Relaxed structures from a DFT study of Si on C's site at the coherent twin boundary on (111) in SiC (F-43m)

They can include metastable forms and reference structures, such as a clean host or a free molecule. Learned potentials proposed many of the starting structures, and made any amorphous part.

A guest at one site (C167Si169), relaxed in r2SCAN:
336
Lattice="9.2414 -5.3355 0 0 10.671 0 0 0 35.2273" pbc="T T T"
C 4.617 -2.664 1.858
C 7.702 -2.667 1.859
C 0.003 0 1.859
C 3.085 0.002 1.859
C 6.164 0 1.867
C 1.546 2.668 1.859
C 4.631 2.672 1.858
C 7.706 2.666 1.859
C 0.003 5.328 1.858
C 3.084 5.336 1.867
C 6.163 5.338 1.859
C 1.543 8.001 1.859
Si 6.156 -3.552 2.478
Si 1.545 -0.89 2.482
Si 4.622 -0.888 2.492
Si 7.705 -0.892 2.492
Si 0.004 1.78 2.482
Si 3.093 1.783 2.478
Si 6.167 1.78 2.492
Si 1.544 4.443 2.492
Si 4.627 4.448 2.492
Si 7.703 4.445 2.482
Si 0.004 7.104 2.478
Si 3.081 7.115 2.492
C 6.148 -3.548 4.356
C 1.546 -0.891 4.366
C 4.621 -0.887 4.382
C 7.705 -0.896 4.382
C 0.004 1.779 4.366
C 3.102 1.788 4.356
C 6.17 1.779 4.382
C 1.546 4.44 4.382
C 4.629 4.449 4.382
C 7.704 4.444 4.365
C 0.004 7.093 4.356
C 3.08 7.115 4.382
Si 7.683 -4.434 4.964
Si 3.081 -1.777 5.011
Si 6.159 -1.778 5.006
Si 1.567 0.901 4.965
Si 4.63 0.893 5.006
Si 7.707 0.882 5.006
Si 0.004 3.551 5.011
Si 3.091 3.557 5.006
Si 6.17 3.558 5.011
Si 1.543 6.218 5.006
Si 4.621 6.228 5.006
Si 0.004 8.865 4.965
C 7.667 -4.426 6.829
C 1.582 0.91 6.829
C 0.004 8.847 6.829
C 3.078 -1.776 6.906
C 6.157 -1.778 6.896
C 4.63 0.894 6.896
C 7.707 0.88 6.896
C 0.004 3.547 6.906
C 3.092 3.557 6.896
C 6.172 3.559 6.906
C 1.542 6.215 6.896
C 4.619 6.229 6.896
Si 0.004 -0.001 7.272
Si 4.619 -2.666 7.537
Si 7.694 -2.669 7.53
Si 3.09 0.008 7.53
Si 6.165 -0.002 7.533
Si 1.555 2.667 7.53
Si 4.63 2.669 7.537
Si 7.71 2.656 7.53
Si 0.004 5.327 7.537
Si 3.084 5.334 7.533
Si 6.159 5.343 7.53
Si 1.539 7.991 7.53
C 4.613 -2.664 9.435
C 7.661 -2.611 9.433
Si 0.003 -0.003 9.439
C 3.156 0.006 9.433
C 6.164 -0.002 9.431
C 7.674 2.598 9.433
C 1.586 2.725 9.433
C 4.633 2.671 9.435
C 0.003 5.322 9.435
C 3.083 5.333 9.431
C 6.091 5.341 9.433
C 1.573 7.934 9.433
Si 3.077 -1.777 10.063
Si 6.134 -1.752 10.065
Si 7.693 0.847 10.065
Si 4.663 0.898 10.065
Si 0.002 3.548 10.063
Si 3.113 3.584 10.065
Si 6.169 3.558 10.063
Si 1.553 6.182 10.065
Si 4.583 6.234 10.065
Si 7.494 -4.327 10.16
Si 1.753 1.008 10.16
Si 0.003 8.647 10.16
C 6.152 -1.776 11.961
C 1.582 0.91 12.026
C 4.632 0.894 11.961
C 7.705 0.875 11.961
C 0.002 3.549 11.954
C 3.093 3.559 11.961
C 6.167 3.557 11.954
C 1.54 6.211 11.961
C 4.613 6.23 11.961
C 7.663 6.246 12.026
C 0.002 8.844 12.026
C 3.078 8.893 11.954
Si 4.617 -0.884 12.589
Si 7.699 -0.899 12.589
Si 0.002 1.781 12.599
Si 3.11 1.793 12.628
Si 6.171 1.777 12.589
Si 1.545 4.436 12.589
Si 7.699 4.442 12.598
Si 4.627 4.451 12.589
Si 0.002 7.08 12.629
Si 3.074 7.113 12.589
Si 6.134 7.128 12.629
Si 1.546 9.777 12.599
C 4.617 -0.888 14.478
C 7.701 -0.896 14.478
C 0 1.778 14.485
C 3.097 1.786 14.504
C 6.166 1.779 14.478
C 1.541 4.44 14.478
C 4.625 4.448 14.478
C 7.701 4.444 14.485
C 0 7.094 14.504
C 3.076 7.114 14.478
C 6.145 7.121 14.504
C 1.541 9.78 14.485
Si 7.698 -2.67 15.113
Si 3.082 0.001 15.113
Si 6.161 -0.002 15.104
Si 1.543 2.666 15.113
Si 4.631 2.672 15.117
Si 7.703 2.664 15.113
Si 0 5.322 15.117
Si 3.081 5.334 15.104
Si 6.16 5.337 15.113
Si 1.538 7.999 15.113
Si 4.61 8.008 15.117
Si 0 10.669 15.109
C 7.699 -2.669 16.998
C 3.079 0 16.998
C 6.159 -0.001 16.991
C 9.239 -0.007 17
C 1.539 2.667 16.998
C 4.624 2.67 17
C 7.7 2.666 16.998
C 3.079 5.335 16.991
C 6.159 5.335 16.998
C 9.239 5.335 16.995
C 1.538 8.002 16.998
C 4.613 8.006 17
Si 6.157 -1.779 17.621
Si 9.239 -1.782 17.626
Si 1.538 0.889 17.623
Si 4.62 0.89 17.621
Si 7.699 0.887 17.621
Si 3.08 3.557 17.621
Si 6.161 3.558 17.626
Si 9.239 3.556 17.623
Si 1.538 6.222 17.621
Si 4.617 6.225 17.621
Si 7.699 6.224 17.623
Si 3.076 8.893 17.626
C 6.156 -1.777 19.507
C 9.237 -1.779 19.51
C 1.536 0.89 19.507
C 4.617 0.89 19.506
C 7.697 0.889 19.507
C 3.077 3.558 19.506
C 6.158 3.558 19.51
C 9.237 3.558 19.507
C 1.536 6.225 19.507
C 4.616 6.226 19.507
C 7.697 6.225 19.507
C 3.075 8.894 19.51
Si 9.237 -3.557 20.134
Si 4.616 -0.888 20.133
Si 7.696 -0.889 20.133
Si 3.076 1.78 20.132
Si 6.157 1.78 20.133
Si 9.237 1.779 20.132
Si 1.536 4.447 20.133
Si 4.616 4.448 20.133
Si 7.697 4.448 20.134
Si 3.075 7.115 20.133
Si 6.156 7.115 20.132
Si 1.535 9.783 20.134
C 6.155 -3.555 22.017
C 9.236 -3.555 22.019
C 1.535 -0.887 22.019
C 4.615 -0.887 22.018
C 7.696 -0.887 22.018
C 3.075 1.781 22.017
C 6.156 1.781 22.018
C 9.236 1.781 22.017
C 1.535 4.448 22.018
C 4.615 4.449 22.018
C 7.696 4.449 22.019
C 3.075 7.116 22.018
Si 9.236 -5.333 22.645
Si 4.615 -2.665 22.643
Si 7.696 -2.665 22.643
Si 3.075 0.003 22.643
Si 6.156 0.002 22.644
Si 9.236 0.002 22.643
Si 1.535 2.67 22.643
Si 4.615 2.67 22.643
Si 7.696 2.67 22.643
Si 3.075 5.338 22.644
Si 6.156 5.338 22.643
Si 1.535 8.006 22.643
C 9.237 -5.332 24.528
C 4.616 -2.665 24.527
C 7.696 -2.665 24.527
C 3.076 0.003 24.527
C 6.156 0.003 24.527
C 9.237 0.003 24.527
C 1.536 2.671 24.527
C 4.616 2.671 24.527
C 7.697 2.671 24.527
C 3.076 5.339 24.527
C 6.156 5.339 24.527
C 1.536 8.006 24.527
Si 7.697 -4.443 25.158
Si 3.076 -1.775 25.158
Si 6.156 -1.775 25.158
Si 9.237 -1.775 25.158
Si 1.536 0.893 25.158
Si 4.616 0.893 25.158
Si 7.697 0.892 25.158
Si 3.076 3.56 25.158
Si 6.157 3.56 25.158
Si 9.237 3.56 25.158
Si 1.536 6.228 25.158
Si 4.616 6.228 25.158
C 7.698 -4.443 27.048
C 3.077 -1.775 27.048
C 6.158 -1.775 27.048
C 9.238 -1.775 27.048
C 1.537 0.893 27.048
C 4.618 0.893 27.048
C 7.698 0.893 27.048
C 3.077 3.561 27.048
C 6.158 3.561 27.048
C 9.238 3.56 27.048
C 1.537 6.228 27.048
C 4.618 6.228 27.048
Si 9.239 -5.332 27.671
Si 4.618 -2.664 27.672
Si 7.698 -2.664 27.672
Si 3.078 0.004 27.672
Si 6.158 0.004 27.672
Si 9.239 0.003 27.672
Si 1.538 2.671 27.672
Si 4.618 2.671 27.672
Si 7.698 2.671 27.672
Si 3.078 5.339 27.672
Si 6.158 5.339 27.672
Si 1.537 8.007 27.672
C 9.24 -5.332 29.555
C 4.619 -2.664 29.556
C 7.699 -2.665 29.556
C 3.079 0.003 29.556
C 6.159 0.003 29.556
C 9.24 0.003 29.556
C 1.539 2.671 29.556
C 4.619 2.671 29.556
C 7.7 2.671 29.556
C 3.079 5.339 29.556
C 6.159 5.339 29.556
C 1.538 8.006 29.556
Si 6.159 -3.554 30.182
Si 9.24 -3.554 30.181
Si 1.539 -0.886 30.181
Si 4.619 -0.886 30.182
Si 7.7 -0.886 30.182
Si 3.079 1.782 30.182
Si 6.16 1.782 30.182
Si 9.24 1.781 30.182
Si 1.539 4.449 30.182
Si 4.619 4.45 30.182
Si 7.7 4.45 30.181
Si 3.079 7.117 30.182
C 6.161 -3.554 32.067
C 1.54 -0.887 32.066
C 4.621 -0.887 32.066
C 7.701 -0.887 32.066
C 0 1.78 32.066
C 3.081 1.781 32.067
C 6.162 1.781 32.066
C 1.541 4.448 32.066
C 4.621 4.449 32.066
C 7.702 4.449 32.066
C 0 7.116 32.067
C 3.08 7.116 32.066
Si 7.702 -4.444 32.692
Si 3.08 -1.776 32.691
Si 6.161 -1.776 32.693
Si 1.541 0.891 32.692
Si 4.622 0.892 32.693
Si 7.702 0.891 32.693
Si 0.001 3.558 32.691
Si 3.082 3.56 32.693
Si 6.162 3.56 32.691
Si 1.541 6.226 32.693
Si 4.621 6.227 32.693
Si 0.001 8.895 32.692
C 7.703 -4.445 34.576
C 3.081 -1.776 34.575
C 6.162 -1.777 34.578
C 1.543 0.891 34.576
C 4.624 0.891 34.578
C 7.703 0.889 34.578
C 0.002 3.557 34.575
C 3.084 3.559 34.578
C 6.164 3.559 34.575
C 1.542 6.225 34.578
C 4.621 6.227 34.578
C 0.002 8.893 34.576
Si 4.62 -2.665 35.202
Si 7.703 -2.666 35.202
Si 0.002 0.001 35.202
Si 3.083 0.002 35.202
Si 6.163 0.001 35.207
Si 1.543 2.669 35.202
Si 4.626 2.671 35.202
Si 7.703 2.668 35.202
Si 0.002 5.333 35.202
Si 3.083 5.337 35.207
Si 6.162 5.337 35.202
Si 1.542 8.004 35.202

A guest at one site (C167Si169), relaxed in r2SCAN:
336
Lattice="9.2414 -5.3355 0 0 10.671 0 0 0 35.2273" pbc="T T T"
C 7.683 -2.657 1.84
C 4.637 2.679 1.84
C 1.539 7.984 1.84
C 3.081 0 1.853
C 6.157 0.004 1.866
C 9.239 -0.003 1.866
C 1.539 2.67 1.853
C 7.704 2.669 1.866
C 3.081 5.332 1.866
C 6.163 5.339 1.866
C 9.239 5.335 1.853
C 4.616 8.005 1.866
Si 6.157 -3.553 2.492
Si 9.216 -3.542 2.451
Si 4.618 -0.888 2.494
Si 7.695 -0.887 2.492
Si 3.104 1.793 2.451
Si 6.163 1.783 2.492
Si 1.539 4.445 2.494
Si 4.625 4.448 2.492
Si 7.702 4.448 2.494
Si 0 7.11 2.492
Si 3.078 7.11 2.492
Si 1.539 9.754 2.451
C 9.2 -3.533 4.318
C 3.12 1.803 4.318
C 1.539 9.735 4.318
C 6.156 -3.553 4.382
C 4.619 -0.888 4.388
C 7.695 -0.887 4.382
C 6.163 1.782 4.382
C 1.539 4.446 4.388
C 4.624 4.448 4.382
C 7.701 4.447 4.388
C 0 7.11 4.382
C 3.078 7.11 4.382
Si 1.539 0.89 4.744
Si 6.161 -1.778 5.02
Si 9.237 -1.771 5.012
Si 4.627 0.889 5.012
Si 7.7 0.89 5.012
Si 3.082 3.564 5.012
Si 6.159 3.557 5.02
Si 9.236 3.552 5.012
Si 1.539 6.227 5.02
Si 4.62 6.225 5.012
Si 7.693 6.225 5.012
Si 3.084 8.887 5.012
C 6.166 -1.782 6.913
C 9.204 -1.714 6.91
Si 1.539 0.89 6.893
C 4.694 0.89 6.91
C 7.7 0.89 6.901
C 9.203 3.494 6.91
C 3.116 3.622 6.91
C 6.154 3.554 6.913
C 1.539 6.233 6.913
C 4.62 6.225 6.901
C 7.627 6.225 6.91
C 3.117 8.83 6.91
Si 6.2 -0.005 7.544
Si 9.225 0.038 7.544
Si 7.676 2.637 7.544
Si 6.12 5.331 7.544
Si 3.095 5.373 7.544
Si 4.644 7.972 7.544
Si 7.701 -2.668 7.554
Si 3.288 -0.12 7.63
Si 4.619 2.668 7.554
Si 1.539 2.909 7.63
Si 9.032 5.216 7.63
Si 1.539 8.005 7.554
C 6.17 -0.003 9.444
C 9.239 0.01 9.444
C 7.694 2.661 9.444
C 3.082 5.346 9.444
C 6.151 5.333 9.444
C 4.628 7.997 9.444
C 7.707 -2.671 9.452
C 3.12 -0.022 9.502
C 1.54 2.714 9.502
C 4.614 2.665 9.452
C 9.201 5.313 9.502
C 1.54 8.011 9.452
Si 6.164 -1.78 10.074
Si 9.233 -1.761 10.097
Si 1.54 0.89 10.053
Si 4.639 0.889 10.097
Si 7.701 0.89 10.079
Si 9.231 3.542 10.097
Si 3.089 3.574 10.097
Si 6.157 3.555 10.074
Si 1.54 6.229 10.074
Si 4.621 6.225 10.079
Si 7.682 6.224 10.097
Si 3.09 8.877 10.097
C 6.16 -1.777 11.963
C 9.234 -1.772 11.976
C 1.54 0.89 11.952
C 4.629 0.893 11.976
C 7.701 0.89 11.966
C 9.24 3.548 11.976
C 3.088 3.563 11.976
C 6.162 3.558 11.963
C 1.54 6.224 11.963
C 4.621 6.225 11.966
C 7.693 6.229 11.976
C 3.082 8.884 11.976
Si 6.157 -3.554 12.598
Si 1.54 -0.89 12.59
Si 4.622 -0.889 12.595
Si 7.697 -0.887 12.598
Si -0.001 1.779 12.59
Si 3.081 1.779 12.59
Si 6.165 1.782 12.598
Si 1.54 4.448 12.595
Si 4.625 4.449 12.598
Si 7.7 4.446 12.595
Si 0.001 7.109 12.598
Si 3.08 7.109 12.598
C 6.159 -3.555 14.482
C 1.54 -0.888 14.477
C 4.621 -0.889 14.48
C 7.699 -0.888 14.482
C 0.001 1.779 14.477
C 3.08 1.779 14.477
C 6.163 1.78 14.482
C 1.54 4.447 14.48
C 4.623 4.448 14.482
C 7.701 4.447 14.48
C 0 7.112 14.482
C 3.08 7.112 14.482
Si 4.62 -2.667 15.108
Si 7.701 -2.667 15.105
Si 0.001 0.001 15.104
Si 3.08 0.001 15.104
Si 6.16 0.001 15.108
Si 1.54 2.668 15.104
Si 4.621 2.668 15.105
Si 7.703 2.668 15.108
Si 0 5.335 15.108
Si 3.081 5.335 15.108
Si 6.162 5.337 15.108
Si 1.54 8.003 15.105
C 4.62 -2.667 16.992
C 7.702 -2.667 16.99
C 0.001 0.001 16.99
C 3.081 0.001 16.99
C 6.161 0.001 16.992
C 1.541 2.668 16.99
C 4.621 2.668 16.99
C 7.702 2.668 16.992
C 0 5.335 16.992
C 3.081 5.335 16.992
C 6.162 5.336 16.992
C 1.541 8.004 16.99
Si 7.702 -4.446 17.617
Si 3.081 -1.778 17.617
Si 6.161 -1.778 17.617
Si 1.541 0.89 17.616
Si 4.621 0.89 17.617
Si 7.702 0.89 17.617
Si 0.001 3.557 17.617
Si 3.081 3.557 17.617
Si 6.161 3.557 17.617
Si 1.541 6.225 17.617
Si 4.621 6.225 17.617
Si 0.001 8.893 17.617
C 7.702 -4.446 19.502
C 3.081 -1.778 19.502
C 6.162 -1.778 19.502
C 1.541 0.89 19.501
C 4.621 0.89 19.502
C 7.702 0.89 19.502
C 0.001 3.557 19.502
C 3.081 3.557 19.502
C 6.162 3.557 19.502
C 1.541 6.225 19.502
C 4.621 6.225 19.502
C 0.001 8.893 19.502
Si 6.162 -3.557 20.128
Si 1.541 -0.889 20.128
Si 4.621 -0.889 20.127
Si 7.702 -0.889 20.128
Si 0.001 1.779 20.128
Si 3.081 1.779 20.128
Si 6.162 1.779 20.128
Si 1.541 4.447 20.127
Si 4.621 4.447 20.128
Si 7.702 4.447 20.127
Si 0.001 7.115 20.128
Si 3.081 7.115 20.128
C 6.162 -3.557 22.012
C 1.541 -0.889 22.012
C 4.622 -0.889 22.012
C 7.702 -0.889 22.012
C 0.001 1.779 22.012
C 3.081 1.779 22.012
C 6.162 1.779 22.012
C 1.541 4.447 22.012
C 4.622 4.447 22.012
C 7.702 4.447 22.012
C 0.001 7.115 22.012
C 3.081 7.115 22.012
Si 4.622 -2.667 22.638
Si 7.702 -2.667 22.638
Si 0.001 0 22.638
Si 3.082 0 22.638
Si 6.162 0 22.638
Si 1.541 2.668 22.638
Si 4.622 2.668 22.638
Si 7.702 2.668 22.638
Si 0.001 5.336 22.638
Si 3.082 5.336 22.638
Si 6.162 5.336 22.638
Si 1.541 8.004 22.638
C 4.622 -2.667 24.522
C 7.702 -2.667 24.522
C 0.001 0 24.522
C 3.082 0 24.522
C 6.162 0 24.522
C 1.541 2.668 24.522
C 4.622 2.668 24.522
C 7.702 2.668 24.522
C 0.001 5.336 24.522
C 3.081 5.336 24.522
C 6.162 5.336 24.522
C 1.541 8.004 24.522
Si 7.702 -4.446 25.153
Si 3.081 -1.778 25.153
Si 6.162 -1.778 25.153
Si 1.541 0.89 25.152
Si 4.622 0.89 25.153
Si 7.702 0.89 25.153
Si 0.001 3.557 25.153
Si 3.082 3.557 25.153
Si 6.162 3.557 25.153
Si 1.541 6.225 25.153
Si 4.622 6.225 25.153
Si 0.001 8.893 25.153
C 7.702 -4.446 27.043
C 3.081 -1.778 27.043
C 6.161 -1.778 27.043
C 1.541 0.89 27.042
C 4.621 0.89 27.043
C 7.702 0.89 27.043
C 0 3.557 27.043
C 3.081 3.557 27.043
C 6.162 3.558 27.043
C 1.541 6.225 27.043
C 4.621 6.225 27.043
C 0.001 8.893 27.043
Si 4.621 -2.667 27.667
Si 7.701 -2.667 27.667
Si 0.001 0.001 27.666
Si 3.081 0.001 27.666
Si 6.161 0.001 27.667
Si 1.541 2.668 27.666
Si 4.621 2.668 27.667
Si 7.702 2.668 27.667
Si 0 5.336 27.667
Si 3.081 5.336 27.667
Si 6.161 5.336 27.667
Si 1.541 8.004 27.667
C 4.62 -2.667 29.551
C 7.701 -2.667 29.552
C 0 0.001 29.55
C 3.08 0.001 29.55
C 6.161 0.001 29.551
C 1.54 2.668 29.55
C 4.621 2.669 29.552
C 7.702 2.668 29.551
C 0 5.336 29.551
C 3.081 5.336 29.551
C 6.161 5.336 29.551
C 1.54 8.004 29.552
Si 6.16 -3.556 30.178
Si 1.54 -0.889 30.177
Si 4.62 -0.888 30.176
Si 7.701 -0.888 30.178
Si 0 1.779 30.177
Si 3.081 1.779 30.177
Si 6.161 1.779 30.178
Si 1.54 4.446 30.176
Si 4.621 4.447 30.178
Si 7.702 4.447 30.176
Si 0 7.114 30.178
Si 3.081 7.114 30.178
C 6.16 -3.556 32.063
C 1.54 -0.889 32.062
C 4.619 -0.888 32.06
C 7.7 -0.888 32.063
C -0.001 1.779 32.062
C 3.08 1.779 32.062
C 6.162 1.78 32.063
C 1.54 4.445 32.06
C 4.621 4.448 32.063
C 7.702 4.448 32.06
C 0 7.114 32.063
C 3.08 7.114 32.063
Si 7.7 -4.445 32.687
Si 3.08 -1.778 32.687
Si 6.157 -1.776 32.687
Si 9.24 -1.777 32.687
Si 1.54 0.89 32.688
Si 4.621 0.89 32.687
Si 7.701 0.89 32.691
Si 3.081 3.558 32.687
Si 6.164 3.56 32.687
Si 1.54 6.222 32.687
Si 4.62 6.226 32.691
Si 0 8.893 32.687
C 7.699 -4.444 34.572
C 6.154 -1.774 34.57
C 9.239 -1.777 34.572
C 1.54 0.89 34.573
C 4.621 0.892 34.572
C 7.701 0.89 34.579
C 3.082 3.558 34.572
C 6.167 3.561 34.57
C 1.54 6.218 34.57
C 4.62 6.226 34.579
C 0 8.891 34.572
C 3.079 8.891 34.572
Si 4.618 -2.666 35.204
Si 7.692 -2.662 35.191
Si 3.081 0 35.196
Si 6.158 0.002 35.204
Si 9.24 -0.001 35.204
Si 1.54 2.67 35.196
Si 4.628 2.673 35.191
Si 7.703 2.669 35.204
Si 3.08 5.334 35.204
Si 6.162 5.338 35.204
Si 9.239 5.335 35.196
Si 1.54 7.994 35.191
